Relaxed structures from a DFT study of Al(tBu)3 adsorbed on α-cristobalite SiO2(101) with 4.9 single silanols per nm²

They can include metastable forms and reference structures, such as a clean host or a free molecule. Learned potentials proposed many of the starting structures, and made any amorphous part.

A slab (AlC12H43O64Si32), relaxed in r2SCAN+rVV10 with the first 40 atoms held:
152
Lattice="12.8567 0 0 -2.0524 12.6918 0 0 0 32" pbc="T T F"
H 7.08 2.814 5
H 3.353 5.987 5
H -0.375 9.16 5
H 8.755 12.333 5
H 1.73 0.184 5.474
H 10.859 3.357 5.474
H 7.132 6.53 5.474
H 3.405 9.703 5.474
O 5.86 1.102 6.332
O 2.133 4.275 6.332
O 11.262 7.448 6.332
O 7.535 10.621 6.332
Si 6.589 2.542 6.355
Si 2.862 5.715 6.355
Si -0.866 8.888 6.355
Si 8.264 12.061 6.355
Si 2.254 0.294 6.843
O 9.267 0.518 6.773
Si 11.383 3.467 6.843
O 5.539 3.691 6.773
Si 7.656 6.64 6.843
O 1.812 6.864 6.773
Si 3.929 9.813 6.843
O 10.941 10.037 6.773
O 0 2.816 6.898
O 9.129 5.989 6.898
O 5.402 9.162 6.898
O 1.675 12.335 6.898
Si 5.232 0.017 7.345
O 2.383 1.84 7.29
Si 1.505 3.19 7.345
O 11.512 5.013 7.29
Si 10.634 6.363 7.345
O 7.785 8.186 7.29
Si 6.907 9.536 7.345
O 4.058 11.358 7.29
O 7.806 2.577 7.414
O 4.078 5.75 7.414
O 0.351 8.923 7.414
O 9.48 12.096 7.414
Si 9.104 1.722 7.838
O 10.41 2.67 7.867
Si 5.38 4.892 7.851
O 6.679 5.85 7.862
Si 1.648 8.065 7.856
O 2.954 9.018 7.864
Si 10.776 11.237 7.854
O -0.773 12.188 7.865
O 5.272 0.625 8.841
O 1.552 3.806 8.835
O 10.683 7.007 8.82
O 6.906 10.175 8.834
O 8.872 1.137 9.323
O 5.218 4.301 9.345
O 1.44 7.503 9.355
O 10.545 10.68 9.351
O 9.275 5.287 10.203
Si 4.625 0.359 10.292
O 0.188 2.08 10.26
Si 0.933 3.517 10.294
Si 10.039 6.713 10.264
O 5.519 8.47 10.254
Si 6.304 9.88 10.301
O 1.792 11.636 10.275
O 3.619 1.568 10.643
O -0.111 4.698 10.643
O 8.999 7.888 10.626
O 5.28 11.062 10.739
Si 9.454 1.333 10.813
O 10.903 0.645 10.936
Si 5.735 4.497 10.869
Si 1.952 7.657 10.886
Si 11.075 10.812 10.875
O 3.431 7.032 11.034
O -0.304 10.181 10.985
O 7.212 3.881 11.088
O 9.611 2.883 11.221
Si 12.417 1.053 11.342
Si 8.759 4.253 11.343
O 5.837 6.059 11.256
O 2.062 9.209 11.332
O -1.659 12.358 11.347
O 5.8 0.357 11.415
O 2.097 3.535 11.414
O 11.205 6.715 11.383
Si 4.963 7.412 11.357
O 7.488 9.892 11.395
Si 1.213 10.58 11.372
O 8.421 0.591 11.814
Si 3.437 2.708 11.787
O 4.705 3.709 11.828
Si -0.342 5.845 11.764
O 0.935 6.834 11.837
Si 8.79 9.012 11.775
O 10.072 9.994 11.841
Si 5.116 12.284 11.773
O 12.505 1.837 12.761
O 8.976 4.925 12.811
O 5.061 8.066 12.836
O 1.385 11.201 12.861
H 1.04 12.082 13.044
O 3.23 1.978 13.216
H 9.878 4.883 13.161
O -0.705 5.144 13.188
O 8.461 8.301 13.197
H 8.197 11.948 13.25
H 8.784 7.404 13.335
H 5.912 8.065 13.289
O 5.042 11.721 13.336
H -0.299 4.287 13.362
H 12.052 1.453 13.521
H 6.221 1.839 13.467
H 4.451 10.963 13.5
H 9.763 1.723 13.811
H 3.91 2.06 13.892
H 7.524 2.654 14.322
C 8.441 11.821 14.309
C 6.526 2.228 14.444
H 3.872 9.622 14.393
H 9.516 12.051 14.43
H 8.332 10.761 14.547
H 4.647 0.21 14.744
H 5.856 3.076 14.674
H 6.455 9.37 14.748
C 9.968 1.483 14.858
H 11.037 1.685 15.062
C 9.646 0.03 15.21
Al 5.616 12.291 15.195
C 3.775 9.969 15.433
C 6.451 1.169 15.549
H 9.419 2.202 15.469
H 2.94 10.669 15.482
C 4.992 0.717 15.652
H 4.331 1.584 15.835
C 6.165 9.458 15.8
H 3.47 9.063 15.978
C 5.084 10.524 16.02
H 5.814 8.469 16.133
H 7.081 9.674 16.354
H 4.823 0.031 16.485
C 8.046 12.513 16.666
H 11.165 0.072 16.772
C 6.821 1.832 16.883
H 7.831 2.25 16.877
H 7.928 11.479 16.997
H 6.134 2.663 17.105
H 9.551 0.458 17.367
C 4.875 10.688 17.532
H 6.759 1.133 17.722
H 4.048 11.366 17.762
H 4.636 9.721 17.997
H 5.766 11.075 18.034

A slab (AlC12H43O64Si32), relaxed in r2SCAN+rVV10 with the first 40 atoms held:
152
Lattice="12.8567 0 0 -2.0524 12.6918 0 0 0 32" pbc="T T F"
H 7.08 2.814 5
H 3.353 5.987 5
H -0.375 9.16 5
H 8.755 12.333 5
H 1.73 0.184 5.474
H 10.859 3.357 5.474
H 7.132 6.53 5.474
H 3.405 9.703 5.474
O 5.86 1.102 6.332
O 2.133 4.275 6.332
O 11.262 7.448 6.332
O 7.535 10.621 6.332
Si 6.589 2.542 6.355
Si 2.862 5.715 6.355
Si -0.866 8.888 6.355
Si 8.264 12.061 6.355
Si 2.254 0.294 6.843
O 9.267 0.518 6.773
Si 11.383 3.467 6.843
O 5.539 3.691 6.773
Si 7.656 6.64 6.843
O 1.812 6.864 6.773
Si 3.929 9.813 6.843
O 10.941 10.037 6.773
O 0 2.816 6.898
O 9.129 5.989 6.898
O 5.402 9.162 6.898
O 1.675 12.335 6.898
Si 5.232 0.017 7.345
O 2.383 1.84 7.29
Si 1.505 3.19 7.345
O 11.512 5.013 7.29
Si 10.634 6.363 7.345
O 7.785 8.186 7.29
Si 6.907 9.536 7.345
O 4.058 11.358 7.29
O 7.806 2.577 7.414
O 4.078 5.75 7.414
O 0.351 8.923 7.414
O 9.48 12.096 7.414
Si 9.111 1.723 7.844
O 10.409 2.679 7.864
Si 5.378 4.892 7.853
O 6.679 5.849 7.862
Si 1.647 8.063 7.85
O 2.951 9.018 7.866
Si 10.778 11.236 7.852
O -0.773 12.188 7.865
O 5.234 0.62 8.848
O 1.541 3.847 8.812
O 10.678 7.01 8.818
O 6.908 10.171 8.835
O 8.95 1.149 9.345
O 1.423 7.476 9.337
O 10.558 10.66 9.344
O 5.203 4.311 9.35
O 0.181 2.097 10.202
O 9.216 5.34 10.208
Si 4.612 0.381 10.319
Si 0.895 3.55 10.254
Si 10.016 6.746 10.259
O 5.491 8.495 10.264
Si 6.295 9.897 10.301
O 1.781 11.654 10.336
O -0.173 4.707 10.608
O 9.001 7.946 10.605
O 3.615 1.589 10.698
O 5.282 11.097 10.713
Si 9.485 1.389 10.854
Si 5.707 4.514 10.878
Si 1.937 7.623 10.864
Si 11.083 10.819 10.868
O 3.418 7.005 11.011
O -0.309 10.156 11.018
O 10.944 0.759 11.094
O 7.179 3.893 11.1
O 9.593 2.95 11.232
O 5.828 6.079 11.259
O 2.057 9.178 11.296
O -1.616 12.375 11.274
O 5.811 0.388 11.412
Si 12.501 1.086 11.36
O 2.064 3.608 11.363
Si 8.717 4.301 11.352
O 11.179 6.735 11.383
Si 4.937 7.421 11.353
O 7.469 9.909 11.405
Si 1.213 10.553 11.379
Si -0.379 5.842 11.748
O 8.423 0.629 11.809
Si 3.377 2.769 11.791
O 4.665 3.742 11.84
O 0.914 6.814 11.822
Si 8.786 9.046 11.777
O 10.056 10.045 11.845
Si 5.129 12.315 11.755
O -0.117 1.802 12.801
O 8.922 4.992 12.814
O 4.998 8.077 12.835
O 1.402 11.229 12.845
H 0.777 1.74 13.169
O 2.974 2.174 13.242
H 9.805 4.901 13.2
O -0.738 5.138 13.17
O 8.485 8.307 13.189
H -0.374 4.261 13.338
H 8.752 7.385 13.277
H 5.831 8.061 13.319
O 5.059 11.724 13.308
H 8.11 11.937 13.261
H 6.218 1.896 13.392
H 4.52 10.926 13.443
H 1.273 10.687 13.627
H 3.625 1.729 13.798
H 9.628 1.746 13.797
H 7.498 2.683 14.309
C 8.369 11.832 14.317
C 6.49 2.27 14.384
H 3.776 9.665 14.375
H 9.439 12.08 14.41
H 4.598 0.252 14.578
H 5.815 3.115 14.597
H 8.261 10.778 14.584
H 6.378 9.397 14.749
C 9.909 1.512 14.826
H 10.992 1.687 14.912
C 9.583 0.062 15.211
Al 5.56 12.329 15.174
C 3.689 10.001 15.419
C 4.901 0.754 15.508
C 6.366 1.196 15.471
H 9.41 2.234 15.476
H 2.859 10.709 15.49
H 4.242 1.624 15.675
C 6.079 9.495 15.797
H 3.392 9.092 15.964
C 4.997 10.564 16
H 5.728 8.51 16.141
H 4.69 0.058 16.324
H 6.99 9.724 16.353
C 8.001 12.568 16.664
H 11.12 0.132 16.752
C 6.69 1.844 16.825
H 7.705 2.247 16.856
H 6.005 2.683 17.026
H 7.89 11.538 17.012
H 9.512 0.522 17.363
C 4.781 10.746 17.509
H 6.589 1.141 17.657
H 3.952 11.425 17.726
H 4.543 9.784 17.988
H 5.67 11.142 18.008

A slab (AlC12H43O64Si32), relaxed in r2SCAN+rVV10 with the first 40 atoms held:
152
Lattice="12.8567 0 0 -2.0524 12.6918 0 0 0 32" pbc="T T F"
H 7.08 2.814 5
H 3.353 5.987 5
H -0.375 9.16 5
H 8.755 12.333 5
H 1.73 0.184 5.474
H 10.859 3.357 5.474
H 7.132 6.53 5.474
H 3.405 9.703 5.474
O 5.86 1.102 6.332
O 2.133 4.275 6.332
O 11.262 7.448 6.332
O 7.535 10.621 6.332
Si 6.589 2.542 6.355
Si 2.862 5.715 6.355
Si -0.866 8.888 6.355
Si 8.264 12.061 6.355
Si 2.254 0.294 6.843
O 9.267 0.518 6.773
Si 11.383 3.467 6.843
O 5.539 3.691 6.773
Si 7.656 6.64 6.843
O 1.812 6.864 6.773
Si 3.929 9.813 6.843
O 10.941 10.037 6.773
O 0 2.816 6.898
O 9.129 5.989 6.898
O 5.402 9.162 6.898
O 1.675 12.335 6.898
Si 5.232 0.017 7.345
O 2.383 1.84 7.29
Si 1.505 3.19 7.345
O 11.512 5.013 7.29
Si 10.634 6.363 7.345
O 7.785 8.186 7.29
Si 6.907 9.536 7.345
O 4.058 11.358 7.29
O 7.806 2.577 7.414
O 4.078 5.75 7.414
O 0.351 8.923 7.414
O 9.48 12.096 7.414
Si 9.111 1.723 7.846
Si 1.644 8.063 7.848
O 10.409 2.678 7.864
Si 5.378 4.894 7.855
O 6.68 5.848 7.863
O 2.952 9.015 7.867
Si 10.778 11.237 7.85
O -0.773 12.189 7.864
O 1.547 3.843 8.814
O 10.677 7.007 8.819
O 6.935 10.157 8.838
O 5.242 0.61 8.854
O 8.945 1.154 9.347
O 1.396 7.475 9.331
O 10.556 10.66 9.339
O 5.195 4.34 9.364
O 0.185 2.079 10.189
O 9.237 5.314 10.207
O 5.494 8.469 10.233
Si 4.627 0.347 10.324
Si 0.901 3.53 10.252
Si 10.025 6.729 10.263
Si 6.322 9.861 10.297
O 1.795 11.621 10.324
O -0.169 4.683 10.612
O 9.001 7.916 10.622
O 3.63 1.552 10.714
O 5.302 11.06 10.692
Si 9.478 1.377 10.86
Si 5.692 4.516 10.897
Si 1.924 7.603 10.851
Si 11.087 10.815 10.86
O 3.405 6.969 10.953
O -0.307 10.145 10.995
O 10.942 0.752 11.086
O 7.171 3.908 11.096
O 9.572 2.933 11.263
O 5.786 6.072 11.342
Si 4.908 7.426 11.323
O 2.053 9.151 11.306
O -1.609 12.37 11.272
O 5.823 0.337 11.422
Si 12.5 1.076 11.351
O 2.072 3.577 11.361
Si 8.712 4.296 11.357
O 11.194 6.717 11.379
O 7.474 9.853 11.42
Si 1.214 10.532 11.373
Si 5.145 12.262 11.747
O 8.422 0.598 11.806
Si 3.379 2.736 11.797
O 4.664 3.714 11.849
Si -0.374 5.817 11.752
O 0.924 6.784 11.825
Si 8.813 9.019 11.8
O 10.058 10.05 11.834
O 4.99 8.238 12.732
O -0.128 1.803 12.79
O 8.893 5.003 12.814
O 1.381 11.219 12.834
H 0.76 1.732 13.17
H 9.778 4.959 13.202
O -0.728 5.11 13.173
H 8.593 7.339 13.25
O 8.66 8.3 13.237
O 2.97 2.149 13.251
H -0.411 4.21 13.313
H 4.88 10.649 13.292
O 5.093 11.597 13.273
H 8.073 11.85 13.255
H 6.187 1.803 13.391
H 5.011 7.773 13.572
H 1.335 10.669 13.62
H 3.606 1.66 13.787
H 9.601 1.623 13.85
H 7.487 2.549 14.316
C 8.319 11.698 14.309
C 6.472 2.153 14.388
H 3.605 9.68 14.355
H 9.392 11.922 14.42
H 8.191 10.636 14.533
H 4.551 0.147 14.559
H 5.812 3.005 14.621
H 6.263 9.212 14.682
C 9.882 1.364 14.874
H 10.967 1.525 14.96
Al 5.514 12.184 15.162
C 7.489 12.602 15.228
C 3.597 9.891 15.432
C 4.862 0.64 15.49
C 6.332 1.062 15.456
H 9.395 2.08 15.541
H 2.774 10.583 15.624
H 4.215 1.518 15.666
C 5.994 9.331 15.736
H 3.337 8.939 15.923
C 4.935 10.418 15.977
H 5.638 8.355 16.105
H 6.926 9.543 16.264
H 2.591 12.635 16.304
C 7.962 12.374 16.673
C 6.666 1.685 16.82
H 9.03 12.623 16.766
H 7.686 2.073 16.858
H 5.993 2.53 17.033
H 7.848 11.336 16.992
H 9.477 0.311 17.391
C 4.765 10.583 17.494
H 6.554 0.971 17.642
H 3.96 11.281 17.741
H 4.512 9.621 17.965
H 5.676 10.947 17.975

A slab (H16O64Si32), relaxed in r2SCAN+rVV10 with the first 40 atoms held:
112
Lattice="12.8567 0 0 -2.0524 12.6918 0 0 0 25" pbc="T T F"
H 7.08 2.814 5
H 3.353 5.987 5
H -0.375 9.16 5
H 8.755 12.333 5
H 1.73 0.184 5.474
H 10.859 3.357 5.474
H 7.132 6.53 5.474
H 3.405 9.703 5.474
O 5.86 1.102 6.332
O 2.133 4.275 6.332
O 11.262 7.448 6.332
O 7.535 10.621 6.332
Si 6.589 2.542 6.355
Si 2.862 5.715 6.355
Si -0.866 8.888 6.355
Si 8.264 12.061 6.355
Si 2.254 0.294 6.843
O 9.267 0.518 6.773
Si 11.383 3.467 6.843
O 5.539 3.691 6.773
Si 7.656 6.64 6.843
O 1.812 6.864 6.773
Si 3.929 9.813 6.843
O 10.941 10.037 6.773
O 0 2.816 6.898
O 9.129 5.989 6.898
O 5.402 9.162 6.898
O 1.675 12.335 6.898
Si 5.232 0.017 7.345
O 2.383 1.84 7.29
Si 1.505 3.19 7.345
O 11.512 5.013 7.29
Si 10.634 6.363 7.345
O 7.785 8.186 7.29
Si 6.907 9.536 7.345
O 4.058 11.358 7.29
O 7.806 2.577 7.414
O 4.078 5.75 7.414
O 0.351 8.923 7.414
O 9.48 12.096 7.414
Si 9.103 1.719 7.846
Si 5.38 4.893 7.85
O 10.41 2.67 7.865
O 6.68 5.849 7.863
Si 1.649 8.065 7.856
O 2.953 9.019 7.864
Si 10.776 11.238 7.852
O -0.774 12.191 7.866
O 5.264 0.641 8.831
O 1.546 3.795 8.842
O 10.677 7.012 8.819
O 6.916 10.177 8.826
O 8.875 1.143 9.334
O 5.212 4.309 9.347
O 1.452 7.503 9.359
O 10.551 10.683 9.352
O 9.27 5.301 10.209
Si 4.624 0.389 10.285
O 0.124 2.125 10.293
Si 0.916 3.538 10.301
Si 10.024 6.732 10.262
O 5.492 8.518 10.269
Si 6.277 9.934 10.286
O 1.765 11.676 10.276
O 3.604 1.601 10.617
O -0.104 4.743 10.638
O 8.984 7.911 10.618
O 5.269 11.138 10.654
Si 9.413 1.328 10.845
Si 5.724 4.534 10.867
Si 1.95 7.684 10.892
Si 11.066 10.828 10.88
O 10.874 0.655 10.984
O -0.313 10.207 11.02
O 7.195 3.914 11.104
O 3.424 7.06 11.085
O 9.58 2.888 11.236
O 5.826 6.097 11.237
Si 8.747 4.267 11.349
O 2.055 9.241 11.313
O -1.676 12.379 11.345
O 5.782 0.405 11.408
Si 12.389 1.064 11.358
O 2.075 3.538 11.431
O 11.19 6.745 11.384
Si 4.96 7.456 11.377
O 7.466 9.932 11.382
Si 1.211 10.613 11.373
O 8.386 0.589 11.841
Si 3.437 2.728 11.765
O 4.685 3.752 11.831
Si -0.351 5.885 11.76
O 0.919 6.879 11.846
Si 8.76 9.043 11.757
O 10.049 10.019 11.842
Si 5.072 12.272 11.801
O 12.51 1.81 12.805
O 8.969 4.952 12.813
O 5.09 8.082 12.866
O 1.407 11.221 12.867
H 1.206 12.15 13.022
H 9.877 4.934 13.145
O 3.295 1.962 13.198
O -0.711 5.173 13.183
H 5.977 8.26 13.2
O 8.415 8.334 13.179
H -0.312 4.311 13.344
H 8.713 7.427 13.305
O 4.95 11.644 13.284
H 4.234 11.023 13.445
H 12.418 1.271 13.594
H 3.907 2.222 13.889

The free adsorbate (AlC12H27), relaxed in r2SCAN+rVV10:
40
AlC12H27
Al -0.036 -0.039 -0.241
C -2.826 1.03 -0.031
C -1.36 1.457 -0.128
C -0.99 2.19 1.175
C -1.237 2.446 -1.294
H -3.015 0.354 0.806
H -3.463 1.914 0.118
H -3.171 0.534 -0.942
H 0.035 2.57 1.167
H -1.652 3.056 1.323
H -1.103 1.551 2.058
H -1.924 3.291 -1.141
H -1.504 1.987 -2.25
H -0.233 2.86 -1.391
C 2.633 -0.589 -1.391
C 1.907 0.382 -0.452
C 2.478 0.206 0.969
C 2.224 1.805 -0.916
H 2.281 -0.499 -2.423
H 3.71 -0.368 -1.4
H 2.52 -1.63 -1.09
H 2.034 0.906 1.686
H 2.334 -0.806 1.357
H 3.561 0.398 0.967
H 3.312 1.967 -0.905
H 1.882 1.99 -1.937
H 1.781 2.568 -0.273
C -0.897 -1.769 1.787
C -0.593 -1.887 0.281
C 0.473 -2.97 0.097
C -1.863 -2.355 -0.437
H -1.689 -1.045 1.999
H -0.015 -1.482 2.369
H -1.237 -2.739 2.18
H 0.715 -3.135 -0.955
H 0.106 -3.926 0.499
H 1.404 -2.74 0.62
H -2.173 -3.337 -0.05
H -1.706 -2.472 -1.513
H -2.702 -1.673 -0.296
